Relaxed structures: Sr2PAt

In Sr2PAt, a fraction x of the Sr atoms was replaced by Ca. Every composition used one cell of 12 atoms with 6 of these sites, and the atoms and the lattice relaxed.

Sr4Ca2P3At3 (C2/m), relaxed in PBEsol:
{"group": "C2/m", "cell": {"a": 7.656, "b": 13.265, "c": 8.214, "beta": 108.43}, "sites": [["At", "2c", 0, 0, 0.5], ["At", "4h", 0, 0.3417, 0.5], ["Ca", "4i", 0.2267, 0, 0.1719], ["P", "2b", 0, 0.5, 0], ["P", "4g", 0, 0.1618, 0], ["Sr", "8j", 0.232, 0.332, 0.1957]]}

Sr2Ca4P3At3 (C2/m), relaxed in PBEsol:
{"group": "C2/m", "cell": {"a": 7.535, "b": 13.048, "c": 8.073, "beta": 108.54}, "sites": [["At", "2c", 0, 0, 0.5], ["At", "4h", 0, 0.3241, 0.5], ["Ca", "8j", 0.2281, 0.3343, 0.1789], ["P", "2b", 0, 0.5, 0], ["P", "4g", 0, 0.1714, 0], ["Sr", "4i", 0.2338, 0, 0.2008]]}

SrCa5P3At3 (Cm), relaxed in PBEsol:
{"group": "Cm", "cell": {"a": 7.471, "b": 12.941, "c": 7.974, "beta": 108.21}, "sites": [["At", "2a", 0.0082, 0.5, 0.496], ["At", "4b", 0.4938, 0.3286, 0.496], ["Ca", "2a", 0.2272, 0.5, 0.1853], ["Ca", "4b", 0.2292, 0.1651, 0.1854], ["Ca", "4b", 0.2737, 0.3329, 0.8214], ["P", "2a", 0.4966, 0.5, 0.0044], ["P", "4b", 0.0041, 0.331, 0.0048], ["Sr", "2a", 0.2665, 0, 0.7993]]}

Ca2PAt (R-3m), relaxed in r2SCAN:
{"group": "R-3m", "cell": {"a": 4.335, "c": 22.783}, "sites": [["At", "3b", 0, 0, 0.5], ["Ca", "6c", 0, 0, 0.2721], ["P", "3a", 0, 0, 0]]}

Ca2PAt (R-3m), relaxed in PBEsol:
{"group": "R-3m", "cell": {"a": 4.277, "c": 22.486}, "sites": [["At", "3b", 0, 0, 0.5], ["Ca", "6c", 0, 0, 0.2716], ["P", "3a", 0, 0, 0]]}
